Relaxed point defects in La5Ag2Sb (I4/mcm)

Each is one defect in a periodic cell, named by the atoms that it adds and removes. Nearby atoms may have rearranged, and its site needn't be the most stable one. Unless it was free, the lattice is the bulk crystal's, which may come from another functional.

One Sb vacancy (Ag16La40Sb7, net moment 7.3 μB), relaxed in r2SCAN+rVV10:
63
Lattice="-8.5456 -8.5456 0 0 -17.0913 0 -17.0913 -17.0913 13.3442" pbc="T T T"
La -4.273 -12.818 0.006
La -4.273 -4.273 0.006
Ag -7.444 -22.499 0.177
Ag -3.138 -15.99 0.177
Ag -5.408 -9.647 0.177
Ag -1.101 -3.138 0.177
La -8.546 -8.546 1.223
La -7.167 -19.966 1.983
La -5.671 -15.713 1.983
La -9.924 -14.217 1.983
La -2.874 -9.924 1.983
La -9.941 -22.659 2.079
La -2.977 -18.487 2.079
La -7.15 -11.523 2.079
La -5.568 -7.15 2.079
Sb -8.546 -17.091 3.336
Sb -4.273 -12.818 3.336
Sb -4.273 -4.273 3.336
La -11.523 -24.241 4.593
La -7.15 -22.659 4.593
La -14.114 -18.487 4.593
La -9.941 -11.523 4.593
La -14.217 -27.015 4.689
La -9.924 -19.966 4.689
La -11.42 -15.713 4.689
La -7.167 -14.217 4.689
La -8.546 -8.546 5.449
Ag -11.683 -26.738 6.495
Ag -9.647 -22.499 6.495
Ag -15.99 -20.229 6.495
Ag -13.954 -15.99 6.495
Ag -15.982 -28.804 6.708
La -17.091 -25.637 6.737
Ag -13.924 -24.528 6.708
La -12.818 -21.364 6.667
Ag -11.713 -18.2 6.708
Ag -9.655 -13.924 6.708
La -12.818 -12.818 6.667
La -15.803 -31.419 8.541
La -11.31 -24.348 8.541
La -18.38 -19.855 8.541
La -14.327 -18.38 8.541
La -18.447 -28.617 8.667
La -14.111 -26.992 8.667
La -15.736 -22.657 8.667
La -11.526 -15.736 8.667
Sb -17.091 -25.637 10.008
Sb -12.818 -21.364 10.008
Sb -17.091 -17.091 10.008
Sb -12.818 -12.818 10.008
La -22.657 -32.827 11.349
La -15.736 -28.617 11.349
La -20.071 -26.992 11.349
La -18.447 -22.657 11.349
La -19.855 -35.471 11.475
La -18.38 -31.419 11.475
La -22.873 -24.348 11.475
La -15.803 -19.855 11.475
Ag -22.47 -35.291 13.309
Ag -24.528 -31.015 13.309
Ag -18.2 -28.804 13.309
La -17.091 -25.637 13.279
Ag -20.259 -24.528 13.309
